Relaxed structures: In0.3125Ga0.6875As0.125Sb0.875/Al0.25Ga0.75Sb on GaSb(001)

Each layer is strained to the substrate's lattice, and an alloy is one quasirandom cell.

A superlattice of the two layers (Al7As3Ga32In9Sb45), relaxed in r2SCAN:
96
Lattice="8.6394 0 0 0 8.6394 0 0 0 37.1978" pbc="T T T"
Ga 4.368 4.332 0.748
Ga 8.586 4.375 0.713
Ga 4.36 8.61 0.728
In 8.604 8.589 0.769
Sb 2.145 4.353 2.16
Sb 6.489 4.423 2.339
Sb 2.272 8.603 2.294
Sb 6.37 8.509 2.417
In 2.143 2.204 3.892
In 6.496 2.16 3.961
In 2.25 6.425 4.01
Ga 6.39 6.451 4.068
As 4.392 6.39 5.547
Sb 4.293 2.253 5.606
Sb 8.579 6.49 5.605
Sb 0.029 2.122 5.686
Ga 4.33 4.431 7.042
Ga 8.633 4.327 7.118
In 4.245 8.541 7.111
Ga 0.087 8.604 7.219
Sb 6.453 4.337 8.603
Sb 2.186 4.356 8.586
As 2.093 8.617 8.681
Sb 6.551 8.63 8.703
Ga 2.163 2.096 10.062
Ga 6.463 2.192 10.147
Ga 2.149 6.557 10.077
Ga 6.469 6.453 10.161
Sb 0.001 2.247 11.631
Sb 0.01 6.415 11.6
Sb 4.29 6.504 11.636
Sb 4.306 2.138 11.658
Ga 4.301 4.334 13.147
Ga 0.003 4.366 13.215
Ga 4.327 8.627 13.203
In 8.603 8.621 13.259
Sb 2.18 4.35 14.695
Sb 6.44 4.431 14.72
Sb 2.262 8.619 14.795
Sb 6.349 8.535 14.874
In 2.188 2.196 16.423
In 6.453 2.208 16.385
Ga 6.346 6.439 16.478
In 2.282 6.451 16.519
Sb 8.533 6.461 17.993
Sb 8.626 2.176 18.1
As 4.424 6.456 18.069
Sb 4.337 2.187 18.154
Ga 4.359 4.441 19.544
Ga 4.366 8.526 19.495
Ga 8.617 4.351 19.575
Al 8.617 8.608 19.553
Sb 2.175 4.365 21.045
Sb 2.191 8.591 21.023
Sb 6.479 4.343 21.116
Sb 6.468 8.615 21.101
Al 2.184 2.154 22.536
Ga 6.457 2.157 22.606
Al 2.164 6.484 22.627
Ga 6.483 6.482 22.648
Sb 0.009 2.157 24.095
Sb 4.312 2.158 24.137
Sb 4.329 6.479 24.16
Sb 8.637 6.483 24.156
Ga 4.325 0.001 25.67
Ga 8.638 0.011 25.654
Ga 4.324 4.316 25.667
Ga 8.638 4.309 25.652
Sb 6.488 0.005 27.188
Sb 2.159 4.322 27.179
Sb 6.484 4.312 27.188
Sb 2.155 8.635 27.179
Al 2.156 2.159 28.713
Ga 6.484 2.158 28.715
Ga 2.156 6.479 28.705
Ga 6.487 6.478 28.709
Sb 4.328 2.149 30.232
Sb 8.632 2.163 30.249
Sb 0.004 6.473 30.245
Sb 4.32 6.488 30.231
Ga 4.321 4.314 31.732
Al 0.003 0.001 31.788
Ga 4.324 0.004 31.776
Ga 0 4.317 31.775
Sb 2.175 0.015 33.326
Sb 6.469 0.004 33.315
Sb 2.184 4.3 33.278
Sb 6.457 4.311 33.27
Ga 6.462 2.177 34.83
Al 2.191 6.457 34.813
Ga 6.447 6.459 34.795
Al 2.177 2.178 34.885
Sb 8.62 6.407 36.263
Sb 4.361 2.16 36.427
Sb 8.601 2.236 36.368
Sb 4.34 6.464 36.379
